Relaxed surfaces of BaCa4S5 (I4/mmm)

Miller indices refer to the conventional cell with roughly a = 4.1 Å, c = 29.3 Å. A slab's termination, or an adsorbate's site, needn't be the most stable one. Unless it was free, the lattice is the bulk crystal's, which may come from another functional.

A (001) slab (1 Ba, 4 Ca and 5 S atoms), relaxed in r2SCAN with the first 2 atoms held:
10
Lattice="4.1759 0 0 0 4.1759 0 0 0 27.3338" pbc="T T F"
Ca 0 0 13.529
S 2.088 2.088 13.554
S 2.088 2.088 7.895
Ca 0 0 7.991
S 0 0 10.733
Ca 2.088 2.088 10.715
S 0 0 16.344
Ca 2.088 2.088 16.358
S 2.088 2.088 19.229
Ba 0 0 19.423

A (110) slab (4 Ba, 16 Ca and 20 S atoms), relaxed in r2SCAN:
40
Lattice="5.9056 0 0 -2.9528 14.5993 0 0 0 24.6585" pbc="T T F"
Ba 0 0 7.506
S 2.953 0 7.712
S 0 3.115 8.01
S 2.953 5.875 8.046
S 0 8.725 8.046
S 2.953 11.485 8.01
Ca 2.953 3.067 8.137
Ca 0 11.532 8.137
Ca 0 5.904 8.158
Ca 2.953 8.695 8.158
S 0 0 10.675
Ba 2.953 0 10.818
Ca 0 2.999 10.839
Ca 2.953 11.6 10.839
S 2.953 3.083 10.92
S 0 5.866 10.923
Ca 2.953 5.892 10.898
Ca 0 8.707 10.898
S 2.953 8.733 10.923
S 0 11.516 10.92
S 0 3.083 13.739
S 2.953 5.866 13.736
S 0 8.733 13.736
S 2.953 11.516 13.739
Ba 0 0 13.84
Ca 2.953 2.999 13.82
Ca 0 5.892 13.76
Ca 2.953 8.707 13.76
Ca 0 11.6 13.82
S 2.953 0 13.983
Ca 0 3.067 16.521
Ca 2.953 5.904 16.5
Ca 0 8.695 16.5
Ca 2.953 11.532 16.521
S 2.953 3.115 16.649
S 0 5.875 16.613
S 2.953 8.725 16.613
S 0 11.485 16.649
S 0 0 16.946
Ba 2.953 0 17.152

A (112) slab (8 Ba, 32 Ca and 40 S atoms), relaxed in r2SCAN:
80
Lattice="5.9056 0 0 0 29.7898 0 0 0 27.3769" pbc="T T F"
Ba 2.953 14.733 7.407
S 0 14.985 7.553
S 2.953 2.539 8.602
S 2.953 17.502 8.625
Ca 0 17.46 8.688
Ca 0 2.705 8.751
S 0 5.289 9.231
S 0 20.175 9.216
Ca 2.953 5.202 9.338
Ca 2.953 20.17 9.32
S 2.953 7.944 9.8
S 2.953 22.895 9.834
Ca 0 7.945 9.943
Ca 0 22.834 9.938
S 2.953 13.497 10.294
S 0 10.615 10.414
Ba 0 13.703 10.439
S 0 25.52 10.403
Ca 2.953 10.61 10.465
Ca 2.953 25.583 10.541
Ba 0 28.54 10.535
S 2.953 28.469 10.755
Ca 2.953 1.714 11.277
S 0 1.812 11.333
Ca 2.953 16.779 11.321
S 0 16.73 11.395
Ca 0 4.606 12.015
S 2.953 4.562 12.015
Ca 0 19.516 11.989
S 2.953 19.502 12.007
S 0 7.378 12.641
Ca 2.953 7.354 12.601
S 0 22.277 12.644
Ca 2.953 22.266 12.604
S 2.953 10.091 13.213
Ca 0 10.209 13.2
Ca 0 25.097 13.205
S 2.953 24.991 13.27
Ba 2.953 13.149 13.548
S 0 13.137 13.716
S 0 28.035 13.661
Ba 2.953 28.024 13.828
S 2.953 16.181 14.107
Ca 0 1.174 14.177
S 2.953 1.292 14.164
Ca 0 16.076 14.172
S 0 4.005 14.736
S 0 18.895 14.733
Ca 2.953 4.028 14.776
Ca 2.953 18.906 14.773
Ca 0 6.777 15.362
S 2.953 6.82 15.362
Ca 0 21.657 15.388
S 2.953 21.671 15.37
S 0 9.571 16.044
S 0 24.443 15.982
Ca 2.953 9.668 16.1
Ca 2.953 24.393 16.056
S 2.953 12.703 16.622
Ba 0 12.633 16.842
Ca 2.953 15.59 16.836
Ca 2.953 0.772 16.912
Ba 0 27.469 16.938
S 0 0.768 16.963
S 0 15.652 16.974
S 2.953 27.676 17.083
Ca 0 3.437 17.434
Ca 0 18.339 17.439
S 2.953 18.277 17.543
S 2.953 3.438 17.577
Ca 2.953 6.18 18.038
S 0 6.094 18.146
Ca 2.953 21.003 18.056
S 0 20.997 18.161
Ca 0 8.678 18.626
Ca 0 23.712 18.689
S 2.953 8.843 18.775
S 2.953 23.67 18.752
S 0 26.187 19.824
Ba 2.953 26.439 19.969
